Relaxed structures from a DFT study of Si substituting for Co at the coincidence interface of B20 CoSi(001) with Ti(0001)

They can include metastable forms and reference structures, such as a clean host or a free molecule. Learned potentials proposed many of the starting structures, and made any amorphous part.

A periodic cell (Co71Si73Ti60), relaxed in r2SCAN with the first 39 atoms held:
204
Lattice="8.7644 0 0 -4.3822 13.1466 0 -0.5568 0.8516 22.4265" pbc="T T T"
Ti 0.111 4.222 18.52
Ti 4.551 6.603 18.522
Ti 4.428 11.947 18.452
Ti 4.497 1.356 18.684
Ti 0.084 9.249 18.672
Ti 2.911 4.484 18.986
Ti -1.334 6.698 18.956
Ti -2.708 9.281 19.018
Ti 7.466 1.507 19.138
Ti 1.796 1.921 19.108
Ti 3.014 9.566 19.143
Ti 6.134 4.07 19.152
Ti 1.827 7.018 19.178
Ti 1.752 12.111 19.162
Ti -1.797 12.254 19.228
Si -0.18 3.221 20.836
Si 4.22 3.202 20.804
Co 0.727 5.451 20.755
Co 5.112 5.558 20.763
Si 4.209 7.787 20.784
Co 0.681 0.978 20.904
Co 5.21 1.097 20.881
Si -0.12 7.792 20.871
Co 0.829 9.996 20.851
Co 5.079 10.062 20.914
Si 4.046 12.08 20.899
Si -0.081 12.095 21.037
Si 2.914 1.052 21.503
Si -1.48 5.448 21.462
Si 2.891 5.506 21.492
Si -1.456 9.915 21.501
Co 2.01 3.299 21.65
Co -2.36 7.752 21.628
Co 6.377 3.297 21.727
Co 2.012 7.764 21.725
Si 7.277 1.048 21.767
Si 2.903 9.891 21.763
Co -2.349 12.098 21.817
Co 1.991 12.1 21.922
Co 0.368 5.92 0.527
Co 4.756 5.949 0.513
Co 0.405 1.544 0.604
Co 4.741 1.521 0.559
Si 1.249 3.781 0.563
Si 5.616 3.791 0.568
Si 1.238 8.172 0.644
Si 5.649 8.187 0.613
Co 0.361 10.28 0.666
Co 4.765 10.35 0.681
Si -3.123 12.538 0.711
Si 1.222 12.556 0.728
Si 2.616 1.594 1.42
Co 3.488 3.732 1.44
Si -1.776 5.964 1.351
Si 2.616 5.958 1.394
Si 6.988 1.601 1.453
Co -0.892 3.73 1.457
Co -0.903 8.112 1.487
Co 3.496 8.113 1.513
Si -1.768 10.349 1.488
Si 2.619 10.353 1.545
Co -0.899 12.514 1.551
Co 3.489 12.515 1.582
Co 1.286 4.647 2.732
Co 5.663 4.655 2.721
Co 1.287 0.299 2.821
Co 5.663 0.298 2.822
Si 0.414 2.428 2.823
Si 4.787 2.426 2.814
Si 0.408 6.781 2.78
Si 4.806 6.787 2.788
Co 1.278 9.027 2.795
Co 5.662 9.033 2.79
Si 0.409 11.193 2.872
Si 4.806 11.197 2.886
Si -0.967 4.605 3.594
Si 3.425 4.601 3.597
Si -0.96 8.994 3.63
Si 3.418 0.246 3.677
Si 7.804 0.247 3.693
Co 2.56 2.474 3.69
Co 6.933 2.471 3.69
Co -1.833 6.841 3.651
Co 2.548 6.841 3.651
Si 3.433 8.992 3.653
Co -1.827 11.25 3.724
Co 2.551 11.25 3.735
Co 0.347 5.92 4.916
Co 4.741 5.918 4.921
Co 0.358 1.571 4.997
Co 4.739 1.564 4.992
Si 1.225 3.786 4.998
Si 5.605 3.786 4.995
Si 1.226 8.174 4.979
Si 5.607 8.168 5.004
Co 0.341 10.332 4.988
Co 4.742 10.333 5.003
Si -3.152 12.575 5.072
Si 1.226 12.574 5.063
Si -1.802 5.978 5.789
Si 2.593 5.965 5.766
Co -0.934 8.146 5.834
Co 3.465 8.13 5.841
Si 2.61 10.39 5.848
Si 2.593 1.619 5.871
Si 6.973 1.608 5.864
Co -0.927 3.736 5.87
Co 3.478 3.74 5.876
Si -1.799 10.397 5.859
Co -0.922 12.541 5.929
Co 3.467 12.527 5.939
Co 1.272 4.667 7.112
Co 5.634 4.664 7.144
Si 0.384 6.816 7.088
Co 1.275 9.074 7.089
Co 5.625 9.056 7.148
Co 1.279 0.307 7.222
Co 5.668 0.298 7.218
Si 4.741 6.769 7.187
Si 0.405 11.228 7.234
Si 0.406 2.442 7.256
Si 4.777 2.429 7.265
Si 4.777 11.217 7.301
Co 2.522 6.828 7.939
Si -0.976 9.03 7.947
Si -1.033 4.624 7.977
Si 3.464 4.713 8.012
Co -1.887 6.9 7.995
Si 3.423 9.006 7.991
Co 2.566 2.526 8.12
Co 6.933 2.482 8.12
Co 2.55 11.224 8.114
Co -1.854 11.267 8.115
Si -0.973 13.4 8.101
Si 3.426 13.387 8.112
Co 0.251 5.966 9.159
Si 1.23 8.192 9.235
Co 0.34 10.286 9.308
Co 0.347 1.598 9.449
Si 1.184 3.857 9.414
Si 5.664 8.251 9.426
Co 4.729 1.552 9.453
Si 5.607 3.752 9.521
Co 4.716 10.309 9.474
Si 1.231 12.509 9.534
Si -3.132 12.569 9.666
Si -1.773 6.091 10.14
Co 3.407 7.979 10.056
Co 3.483 4.073 10.204
Si 2.151 6.023 10.215
Co -0.832 8.116 10.169
Si -1.774 10.256 10.217
Si 2.58 1.638 10.273
Si 6.945 1.644 10.318
Co -0.957 3.869 10.283
Si 2.491 10.256 10.293
Co 3.433 12.442 10.314
Co -0.906 12.519 10.335
Si 4.526 6.135 10.367
Ti 0.097 5.655 11.942
Ti 1.433 8.294 11.874
Ti 0.03 0.549 12.046
Ti 4.544 2.696 12.028
Ti 1.439 3.17 12.015
Ti 0.15 10.796 11.964
Ti 5.809 5.185 12.147
Ti 4.495 8.426 12.083
Ti 1.316 13.36 12.077
Ti -3.034 11.218 12.152
Ti -1.386 8.46 12.41
Ti 3.095 5.884 12.525
Ti -1.4 13.586 12.515
Ti 7.441 3.052 12.556
Ti 3.028 11.128 12.611
Ti 1.252 1.567 14.347
Ti 2.995 3.735 14.265
Ti -1.441 6.345 14.257
Ti 1.229 6.814 14.297
Ti 2.922 8.963 14.282
Ti -3.126 9.476 14.334
Ti 7.281 1.053 14.363
Ti -1.395 11.617 14.39
Ti 1.204 12.024 14.432
Ti 5.633 4.07 14.451
Ti 0.272 4.218 14.595
Ti 4.715 6.83 14.639
Ti 0.263 9.444 14.633
Ti 4.612 1.511 14.71
Ti -4.099 12.112 14.712
Ti 2.87 5.69 16.384
Ti 7.244 2.997 16.507
Ti -1.559 8.259 16.464
Ti 2.783 10.896 16.473
Ti -1.562 13.54 16.583
Ti 1.88 3.1 16.689
Ti 6.291 5.608 16.717
Ti 0.228 6.161 16.727
Ti 1.865 8.329 16.738
Ti 0.204 0.907 16.8
Ti 4.503 8.746 16.787
Ti -2.521 10.903 16.784
Ti 1.903 13.548 16.799
Ti 4.518 3.482 16.861
Ti 0.116 11.39 16.897

A periodic cell (Co71Si73Ti60), relaxed in r2SCAN with the first 39 atoms held:
204
Lattice="8.7644 0 0 -4.3822 13.1466 0 -0.5568 0.8516 22.4265" pbc="T T T"
Ti 0.111 4.222 18.52
Ti 4.551 6.603 18.522
Ti 4.428 11.947 18.452
Ti 4.497 1.356 18.684
Ti 0.084 9.249 18.672
Ti 2.911 4.484 18.986
Ti -1.334 6.698 18.956
Ti -2.708 9.281 19.018
Ti 7.466 1.507 19.138
Ti 1.796 1.921 19.108
Ti 3.014 9.566 19.143
Ti 6.134 4.07 19.152
Ti 1.827 7.018 19.178
Ti 1.752 12.111 19.162
Ti -1.797 12.254 19.228
Si -0.18 3.221 20.836
Si 4.22 3.202 20.804
Co 0.727 5.451 20.755
Co 5.112 5.558 20.763
Si 4.209 7.787 20.784
Co 0.681 0.978 20.904
Co 5.21 1.097 20.881
Si -0.12 7.792 20.871
Co 0.829 9.996 20.851
Co 5.079 10.062 20.914
Si 4.046 12.08 20.899
Si -0.081 12.095 21.037
Si 2.914 1.052 21.503
Si -1.48 5.448 21.462
Si 2.891 5.506 21.492
Si -1.456 9.915 21.501
Co 2.01 3.299 21.65
Co -2.36 7.752 21.628
Co 6.377 3.297 21.727
Co 2.012 7.764 21.725
Si 7.277 1.048 21.767
Si 2.903 9.891 21.763
Co -2.349 12.098 21.817
Co 1.991 12.1 21.922
Co 0.384 5.917 0.528
Co 4.771 5.945 0.514
Co 0.421 1.54 0.603
Co 4.757 1.517 0.559
Si 1.266 3.781 0.566
Si 5.632 3.791 0.572
Si 1.253 8.171 0.649
Si 5.665 8.187 0.616
Co 0.378 10.276 0.668
Co 4.78 10.346 0.681
Si -3.108 12.536 0.713
Si 1.237 12.555 0.731
Si 2.637 1.59 1.419
Co 3.509 3.728 1.446
Si -1.756 5.962 1.352
Si 2.637 5.957 1.396
Si 7.009 1.598 1.453
Co -0.869 3.726 1.46
Co -0.882 8.106 1.494
Co 3.517 8.107 1.518
Si -1.747 10.344 1.488
Si 2.639 10.349 1.547
Co -0.878 12.506 1.555
Co 3.51 12.509 1.585
Co 1.319 4.644 2.738
Co 5.697 4.65 2.727
Co 1.323 0.292 2.825
Co 5.698 0.29 2.826
Si 0.447 2.422 2.821
Si 4.822 2.421 2.814
Si 0.443 6.778 2.788
Si 4.838 6.784 2.793
Co 1.312 9.019 2.805
Co 5.697 9.027 2.795
Si 0.443 11.185 2.876
Si 4.838 11.19 2.887
Si -0.925 4.604 3.593
Si 3.466 4.6 3.603
Si -0.92 8.986 3.641
Si 3.461 0.236 3.68
Si 7.841 0.238 3.695
Co 2.599 2.462 3.688
Co 6.972 2.466 3.691
Co -1.795 6.836 3.653
Co 2.588 6.832 3.661
Si 3.47 8.984 3.661
Co -1.79 11.238 3.727
Co 2.589 11.238 3.741
Co 0.397 5.913 4.931
Co 4.793 5.92 4.936
Co 0.406 1.554 4.996
Co 4.799 1.555 4.994
Si 1.278 3.778 4.989
Si 5.651 3.78 4.998
Si 1.278 8.162 4.997
Si 5.662 8.171 5.01
Co 0.399 10.317 4.996
Co 4.788 10.321 5.006
Si -3.105 12.56 5.072
Si 1.278 12.563 5.07
Si -1.754 5.979 5.778
Si 2.656 5.961 5.784
Si 2.653 1.594 5.856
Si 7.028 1.597 5.869
Co -0.865 3.712 5.859
Co 3.528 3.727 5.865
Co -0.871 8.129 5.852
Co 3.524 8.119 5.863
Si -1.74 10.381 5.861
Si 2.662 10.374 5.86
Co -0.863 12.519 5.927
Co 3.518 12.516 5.944
Co 5.714 4.645 7.132
Co 1.334 4.65 7.112
Si 0.459 6.805 7.142
Co 1.346 9.047 7.122
Co 1.336 0.283 7.214
Co 5.747 0.295 7.228
Si 0.468 2.42 7.244
Si 4.847 6.805 7.19
Co -3.056 9.05 7.16
Si 0.47 11.207 7.238
Si 4.875 2.428 7.272
Si 4.84 11.201 7.3
Si -0.937 4.674 7.881
Si 3.517 4.625 7.991
Co 2.611 6.802 7.978
Co -1.781 6.883 8.002
Si -0.911 9.012 7.975
Si 3.496 8.986 8.016
Co 2.671 2.453 8.063
Co -1.791 11.25 8.118
Co 2.612 11.205 8.124
Si -0.902 13.366 8.095
Si 3.489 13.367 8.115
Co 6.992 2.588 8.271
Si 1.449 3.843 9.327
Co 0.305 5.855 9.253
Co 4.839 5.921 9.336
Si 1.325 8.155 9.274
Co 0.419 10.27 9.312
Co 0.399 1.606 9.413
Co 4.8 10.271 9.448
Co 4.792 1.517 9.45
Si 5.698 8.17 9.5
Si 1.277 12.464 9.547
Si 5.604 3.748 9.72
Si -3.081 12.55 9.68
Co 3.473 7.977 10.128
Si -0.667 3.654 10.24
Si 2.443 5.978 10.191
Si -1.774 6.184 10.213
Co -0.718 8.12 10.183
Si -1.716 10.23 10.205
Si 6.952 1.464 10.35
Si 2.635 1.608 10.263
Co 3.457 3.927 10.267
Si 2.58 10.198 10.322
Co 3.485 12.4 10.318
Co -0.861 12.489 10.335
Ti 1.407 8.233 11.872
Ti 1.365 3.101 11.955
Ti 5.388 5.327 11.96
Ti 0.087 5.638 11.951
Ti 0.172 10.764 11.971
Ti -0.017 0.544 12.086
Ti 4.436 2.697 12.083
Ti 4.397 8.427 12.11
Ti -3.086 11.173 12.11
Ti 1.22 13.34 12.104
Ti -1.452 8.525 12.385
Ti -1.487 13.556 12.523
Ti 7.242 3.16 12.558
Ti 2.87 5.812 12.626
Ti 2.98 11.168 12.651
Ti -1.569 6.328 14.155
Ti 7.221 1.073 14.342
Ti 2.902 3.712 14.31
Ti 1.093 6.849 14.328
Ti 2.837 8.99 14.304
Ti -3.195 9.482 14.334
Ti 1.196 1.577 14.361
Ti 5.52 4.149 14.404
Ti -1.446 11.609 14.381
Ti 1.152 12.04 14.452
Ti 0.212 4.229 14.588
Ti 4.599 6.844 14.611
Ti 4.577 1.527 14.722
Ti 0.199 9.467 14.651
Ti -4.13 12.126 14.715
Ti 2.806 5.698 16.389
Ti -1.601 8.248 16.441
Ti 7.186 3.012 16.48
Ti 2.757 10.907 16.481
Ti -1.599 13.541 16.582
Ti 1.84 3.104 16.7
Ti 6.25 5.62 16.69
Ti 0.173 6.164 16.729
Ti 1.826 8.338 16.748
Ti 0.167 0.92 16.806
Ti 4.472 8.751 16.789
Ti -2.541 10.9 16.779
Ti 1.881 13.558 16.8
Ti 4.487 3.5 16.867
Ti 0.089 11.403 16.909

A periodic cell (Co71Si73Ti60), relaxed in r2SCAN with the first 39 atoms held:
204
Lattice="8.7644 0 0 -4.3822 13.1466 0 -0.5568 0.8516 22.4265" pbc="T T T"
Ti 0.111 4.222 18.52
Ti 4.551 6.603 18.522
Ti 4.428 11.947 18.452
Ti 4.497 1.356 18.684
Ti 0.084 9.249 18.672
Ti 2.911 4.484 18.986
Ti -1.334 6.698 18.956
Ti -2.708 9.281 19.018
Ti 7.466 1.507 19.138
Ti 1.796 1.921 19.108
Ti 3.014 9.566 19.143
Ti 6.134 4.07 19.152
Ti 1.827 7.018 19.178
Ti 1.752 12.111 19.162
Ti -1.797 12.254 19.228
Si -0.18 3.221 20.836
Si 4.22 3.202 20.804
Co 0.727 5.451 20.755
Co 5.112 5.558 20.763
Si 4.209 7.787 20.784
Co 0.681 0.978 20.904
Co 5.21 1.097 20.881
Si -0.12 7.792 20.871
Co 0.829 9.996 20.851
Co 5.079 10.062 20.914
Si 4.046 12.08 20.899
Si -0.081 12.095 21.037
Si 2.914 1.052 21.503
Si -1.48 5.448 21.462
Si 2.891 5.506 21.492
Si -1.456 9.915 21.501
Co 2.01 3.299 21.65
Co -2.36 7.752 21.628
Co 6.377 3.297 21.727
Co 2.012 7.764 21.725
Si 7.277 1.048 21.767
Si 2.903 9.891 21.763
Co -2.349 12.098 21.817
Co 1.991 12.1 21.922
Co 0.371 5.922 0.528
Co 4.759 5.95 0.514
Co 4.743 1.528 0.559
Co 0.406 1.551 0.604
Si 1.253 3.786 0.567
Si 5.62 3.795 0.572
Si 1.24 8.174 0.642
Si 5.652 8.189 0.61
Co 0.365 10.283 0.665
Co 4.767 10.354 0.677
Si -3.12 12.545 0.708
Si 1.226 12.563 0.725
Si 2.619 1.606 1.421
Co 3.492 3.741 1.445
Si -1.772 5.968 1.353
Si 2.62 5.963 1.396
Si 6.993 1.613 1.454
Co -0.888 3.739 1.461
Co -0.898 8.114 1.485
Co 3.5 8.114 1.511
Si -1.763 10.355 1.482
Si 2.623 10.358 1.541
Co -0.896 12.526 1.545
Co 3.491 12.526 1.578
Co 1.291 4.658 2.738
Co 5.67 4.664 2.729
Co 1.292 0.314 2.817
Co 5.667 0.315 2.816
Si 0.42 2.443 2.828
Si 4.793 2.443 2.82
Si 0.415 6.787 2.784
Si 4.811 6.791 2.792
Co 1.285 9.031 2.791
Co 5.67 9.039 2.78
Si 0.415 11.204 2.858
Si 4.813 11.208 2.872
Si -0.955 4.619 3.604
Si 3.432 4.617 3.608
Co -1.824 6.844 3.649
Si -0.953 9 3.624
Si 3.438 8.996 3.643
Si 3.425 0.269 3.667
Si 7.811 0.269 3.685
Co 2.565 2.494 3.695
Co 6.938 2.494 3.698
Co 2.557 6.845 3.656
Co -1.821 11.266 3.708
Co 2.555 11.266 3.719
Co 0.364 5.939 4.933
Co 4.751 5.934 4.939
Co 0.367 1.59 5.001
Co 4.743 1.587 4.999
Si 1.235 3.807 5.015
Si 5.614 3.806 5.021
Si 1.238 8.183 4.978
Si 5.622 8.18 4.981
Co 0.353 10.345 4.965
Co 4.749 10.339 4.974
Si 1.236 12.601 5.045
Si -3.148 12.588 5.061
Si -1.786 5.986 5.791
Si 2.61 5.992 5.799
Co 3.485 8.143 5.837
Co -0.921 8.152 5.828
Si -1.784 10.417 5.833
Si 2.611 10.4 5.816
Si 2.595 1.643 5.875
Si 6.988 1.639 5.872
Co -0.909 3.759 5.888
Co 3.478 3.765 5.896
Co 3.472 12.55 5.911
Co -0.918 12.569 5.907
Co 1.29 4.692 7.147
Si 0.418 6.84 7.124
Co -3.112 9.082 7.119
Co 1.28 9.088 7.079
Co 1.276 0.318 7.212
Co 5.679 0.331 7.199
Co 5.655 4.689 7.17
Si 4.782 6.823 7.186
Si 0.408 11.25 7.171
Si 0.406 2.463 7.283
Si 4.794 2.47 7.282
Si 4.76 11.199 7.274
Si -0.998 9.04 7.936
Si 3.472 9.107 7.948
Si -0.978 4.655 8.007
Si 3.428 4.668 8.043
Co -1.827 6.898 7.972
Co 2.577 6.9 7.992
Co 2.561 2.524 8.13
Co 2.543 11.236 8.053
Co -1.871 11.297 8.091
Si -0.955 13.423 8.071
Si 3.436 13.387 8.094
Co 6.93 2.526 8.159
Co 0.323 6.016 9.236
Si 1.228 8.23 9.249
Co 0.284 10.339 9.217
Co 4.741 1.564 9.447
Co 4.722 6.005 9.38
Si 5.638 8.17 9.37
Co 0.337 1.591 9.462
Si 1.224 3.902 9.485
Si 1.241 12.554 9.454
Si 5.606 3.836 9.614
Si -3.082 12.638 9.611
Co 3.453 8.276 10.056
Si -1.783 6.12 10.155
Si 2.449 6.105 10.184
Co -0.846 8.175 10.17
Si -1.759 10.296 10.197
Co 3.523 12.305 10.24
Si 2.595 1.633 10.292
Si 6.95 1.658 10.325
Co -0.902 3.854 10.301
Co 3.405 3.953 10.297
Si 2.189 10.334 10.317
Co -0.902 12.501 10.308
Si 4.533 10.251 10.507
Ti 0.142 5.598 11.914
Ti 1.43 8.207 11.896
Ti 0.017 0.482 12.04
Ti 4.546 2.661 12.021
Ti 5.54 5.228 11.989
Ti 0.122 10.756 12.024
Ti 1.341 13.297 12.022
Ti 1.383 3.055 12.054
Ti 4.515 8.166 12.178
Ti -2.898 11.273 12.248
Ti -1.39 8.449 12.418
Ti 7.381 3.13 12.513
Ti 2.975 5.773 12.595
Ti 3.058 10.972 12.647
Ti -1.375 13.577 12.553
Ti -1.498 6.291 14.182
Ti 7.284 1.06 14.325
Ti 2.982 3.663 14.298
Ti 1.163 6.786 14.315
Ti 2.9 8.881 14.326
Ti 1.236 1.513 14.359
Ti 5.611 4.08 14.4
Ti -3.149 9.446 14.363
Ti 1.238 12.014 14.429
Ti -1.368 11.614 14.458
Ti 0.274 4.193 14.596
Ti 4.684 6.774 14.649
Ti 4.64 1.498 14.719
Ti 0.258 9.433 14.655
Ti -4.111 12.09 14.733
Ti 2.842 5.668 16.381
Ti 7.23 2.988 16.49
Ti -1.567 8.236 16.451
Ti 2.785 10.868 16.475
Ti -1.559 13.542 16.597
Ti 1.873 3.088 16.707
Ti 6.288 5.595 16.702
Ti 0.208 6.149 16.729
Ti 0.198 0.899 16.8
Ti 1.858 8.308 16.758
Ti 4.505 8.731 16.806
Ti -2.521 10.888 16.798
Ti 1.909 13.537 16.789
Ti 4.518 3.48 16.856
Ti 0.124 11.387 16.91

A periodic cell (Co71Si73Ti60), relaxed in r2SCAN with the first 39 atoms held:
204
Lattice="8.7644 0 0 -4.3822 13.1466 0 -0.5568 0.8516 22.4265" pbc="T T T"
Ti 0.111 4.222 18.52
Ti 4.551 6.603 18.522
Ti 4.428 11.947 18.452
Ti 4.497 1.356 18.684
Ti 0.084 9.249 18.672
Ti 2.911 4.484 18.986
Ti -1.334 6.698 18.956
Ti -2.708 9.281 19.018
Ti 7.466 1.507 19.138
Ti 1.796 1.921 19.108
Ti 3.014 9.566 19.143
Ti 6.134 4.07 19.152
Ti 1.827 7.018 19.178
Ti 1.752 12.111 19.162
Ti -1.797 12.254 19.228
Si -0.18 3.221 20.836
Si 4.22 3.202 20.804
Co 0.727 5.451 20.755
Co 5.112 5.558 20.763
Si 4.209 7.787 20.784
Co 0.681 0.978 20.904
Co 5.21 1.097 20.881
Si -0.12 7.792 20.871
Co 0.829 9.996 20.851
Co 5.079 10.062 20.914
Si 4.046 12.08 20.899
Si -0.081 12.095 21.037
Si 2.914 1.052 21.503
Si -1.48 5.448 21.462
Si 2.891 5.506 21.492
Si -1.456 9.915 21.501
Co 2.01 3.299 21.65
Co -2.36 7.752 21.628
Co 6.377 3.297 21.727
Co 2.012 7.764 21.725
Si 7.277 1.048 21.767
Si 2.903 9.891 21.763
Co -2.349 12.098 21.817
Co 1.991 12.1 21.922
Co 0.374 5.916 0.529
Co 4.762 5.944 0.515
Co 0.41 1.539 0.605
Co 4.747 1.516 0.56
Si 1.254 3.778 0.565
Si 5.622 3.788 0.572
Si 1.244 8.167 0.648
Si 5.655 8.182 0.616
Co 0.37 10.274 0.668
Co 4.772 10.344 0.683
Si -3.119 12.533 0.711
Si 1.228 12.551 0.73
Si 2.623 1.586 1.418
Co 3.496 3.725 1.443
Si -1.769 5.958 1.354
Si 2.624 5.952 1.396
Si 6.995 1.594 1.454
Co -0.884 3.723 1.461
Co -0.893 8.102 1.494
Co 3.505 8.104 1.518
Si -1.758 10.339 1.487
Si 2.627 10.344 1.546
Co -0.891 12.503 1.552
Co 3.496 12.505 1.585
Co 1.298 4.638 2.736
Co 5.675 4.644 2.729
Co 1.299 0.286 2.824
Co 5.675 0.285 2.826
Si 0.423 2.417 2.823
Si 4.799 2.416 2.816
Si 0.423 6.772 2.787
Si 4.82 6.777 2.796
Co 1.294 9.016 2.806
Co 5.679 9.021 2.797
Si 0.423 11.178 2.876
Si 4.819 11.183 2.887
Si -0.952 4.595 3.597
Si 3.441 4.592 3.602
Si -0.941 8.977 3.641
Si 3.434 0.23 3.672
Si 7.814 0.231 3.695
Co 2.572 2.459 3.687
Co 6.944 2.459 3.697
Co -1.817 6.828 3.659
Co 2.567 6.827 3.661
Si 3.451 8.976 3.661
Co -1.809 11.229 3.726
Co 2.569 11.229 3.743
Co 0.369 5.908 4.926
Co 4.763 5.908 4.938
Co 0.372 1.546 4.997
Co 4.754 1.542 4.996
Si 1.239 3.772 4.991
Si 5.619 3.77 5.007
Si 1.253 8.156 4.997
Si 5.638 8.157 5.013
Co 0.373 10.309 5.002
Co 4.769 10.312 5.009
Si -3.141 12.549 5.064
Si 1.25 12.552 5.063
Si 2.596 1.593 5.847
Si 2.621 5.948 5.781
Si -1.776 5.953 5.791
Si 6.984 1.59 5.872
Co -0.904 3.712 5.868
Co 3.486 3.714 5.87
Co -0.9 8.127 5.854
Co 3.496 8.113 5.861
Si -1.766 10.365 5.861
Si 2.634 10.357 5.859
Co -0.9 12.494 5.915
Co 3.485 12.502 5.944
Co 1.296 4.637 7.114
Co 5.67 4.632 7.148
Si 0.426 6.787 7.117
Co 1.301 9.04 7.132
Si 4.804 6.781 7.177
Co -3.072 9.049 7.166
Si 0.432 11.188 7.249
Co -3.1 13.41 7.222
Co 1.296 13.418 7.226
Si 0.414 2.416 7.25
Si 4.803 2.419 7.282
Si 4.819 11.179 7.301
Si -0.978 4.586 7.977
Si 3.439 4.605 8.005
Co 2.576 6.802 7.965
Co -1.82 6.86 7.982
Si -0.94 8.985 7.999
Si 3.466 8.97 8.018
Si -0.948 13.43 7.971
Co 2.588 2.464 8.097
Co 2.597 11.168 8.113
Si 3.435 13.37 8.093
Co 6.913 2.475 8.165
Co -1.81 11.304 8.25
Co 0.333 5.914 9.192
Co 4.755 5.912 9.318
Si 1.265 8.136 9.274
Co 0.343 1.574 9.429
Si 1.23 3.829 9.417
Co 0.325 10.293 9.367
Co 4.642 1.38 9.523
Si 5.634 8.072 9.458
Co 4.78 10.236 9.469
Si 1.396 12.483 9.493
Si 5.613 3.762 9.64
Si -3.235 12.557 9.578
Si -1.758 5.977 10.086
Co 3.43 7.974 10.13
Si 2.403 5.961 10.171
Co -0.777 8.005 10.207
Si 6.936 1.623 10.342
Si 2.505 1.772 10.317
Co -0.879 3.78 10.289
Co 3.418 3.914 10.259
Si -1.818 9.982 10.29
Si 2.538 10.193 10.318
Si -0.831 12.339 10.304
Co 3.461 12.401 10.338
Ti 5.483 5.321 11.949
Ti 0.087 5.679 11.947
Ti 1.459 8.225 11.873
Ti 0.076 0.592 12.01
Ti 0.183 10.716 12.027
Ti 4.521 2.696 12.062
Ti 1.341 3.21 12.066
Ti 4.493 8.457 12.069
Ti -3.011 11.258 12.099
Ti 1.293 13.31 12.06
Ti 7.336 3.212 12.515
Ti -1.355 8.463 12.488
Ti -1.405 13.605 12.529
Ti 2.955 5.856 12.585
Ti 3.039 11.158 12.619
Ti -1.516 6.328 14.21
Ti 7.269 1.113 14.314
Ti 2.963 3.728 14.298
Ti 1.146 6.844 14.321
Ti 2.89 8.989 14.285
Ti -3.146 9.512 14.333
Ti 1.244 1.584 14.357
Ti 5.574 4.149 14.389
Ti -1.403 11.647 14.387
Ti 1.209 12.056 14.448
Ti 0.259 4.237 14.611
Ti 4.652 6.865 14.59
Ti 4.619 1.538 14.719
Ti 0.25 9.485 14.69
Ti -4.112 12.15 14.686
Ti 2.841 5.701 16.376
Ti -1.576 8.262 16.441
Ti 7.214 3.022 16.487
Ti 2.784 10.907 16.471
Ti -1.573 13.556 16.587
Ti 1.867 3.109 16.706
Ti 6.268 5.629 16.693
Ti 0.205 6.175 16.74
Ti 1.858 8.34 16.747
Ti 0.186 0.923 16.791
Ti 4.497 8.755 16.782
Ti -2.526 10.915 16.775
Ti 1.902 13.567 16.79
Ti 4.507 3.5 16.859
Ti 0.114 11.414 16.907
